Relaxed structures from a DFT study of perovskite CaHfO3; (001) film at -2% biaxial strain

They can include metastable forms, forms that only their symmetry keeps from distorting, and reference structures, such as a clean host or a free molecule. Many lattices were held, and may come from another functional. Learned potentials proposed many of the starting structures, and made any amorphous part.

A crystal, started in the perovskite structure (CaHfO3), relaxed in PBEsol while clamped as a (001) film:
{"group": "P2_1/m", "cell": {"a": 5.511, "b": 7.79, "c": 5.696, "beta": 91.96}, "sites": [["Ca", "2e", 0.0174, 0.25, 0.5534], ["Ca", "2e", 0.4903, 0.25, 0.0531], ["Hf", "2a", 0, 0, 0], ["Hf", "2d", 0.5, 0, 0.5], ["O", "2e", 0.1119, 0.75, 0.0476], ["O", "2e", 0.3877, 0.75, 0.5374], ["O", "4f", 0.1971, 0.0621, 0.2998], ["O", "4f", 0.3017, 0.0544, 0.7993]]}

A crystal, started in the perovskite structure (CaHfO3), relaxed in r2SCAN+rVV10 while clamped as a (001) film:
{"group": "P2_1/m", "cell": {"a": 5.515, "b": 7.794, "c": 5.698, "beta": 91.95}, "sites": [["Ca", "2e", 0.0168, 0.25, 0.5532], ["Ca", "2e", 0.4906, 0.25, 0.0531], ["Hf", "2a", 0, 0, 0], ["Hf", "2d", 0.5, 0, 0.5], ["O", "2e", 0.1104, 0.75, 0.0464], ["O", "2e", 0.3893, 0.75, 0.5363], ["O", "4f", 0.1969, 0.0609, 0.3], ["O", "4f", 0.302, 0.0535, 0.7995]]}

A crystal, started in the perovskite structure (CaHfO3), relaxed in LDA while clamped as a (001) film:
{"group": "P2_1/m", "cell": {"a": 5.455, "b": 7.718, "c": 5.652, "beta": 91.99}, "sites": [["Ca", "2e", 0.0186, 0.25, 0.5558], ["Ca", "2e", 0.4896, 0.25, 0.0553], ["Hf", "2a", 0, 0, 0], ["Hf", "2d", 0.5, 0, 0.5], ["O", "2e", 0.1149, 0.75, 0.0496], ["O", "2e", 0.3848, 0.75, 0.539], ["O", "4f", 0.196, 0.0639, 0.3007], ["O", "4f", 0.3028, 0.0558, 0.8002]]}
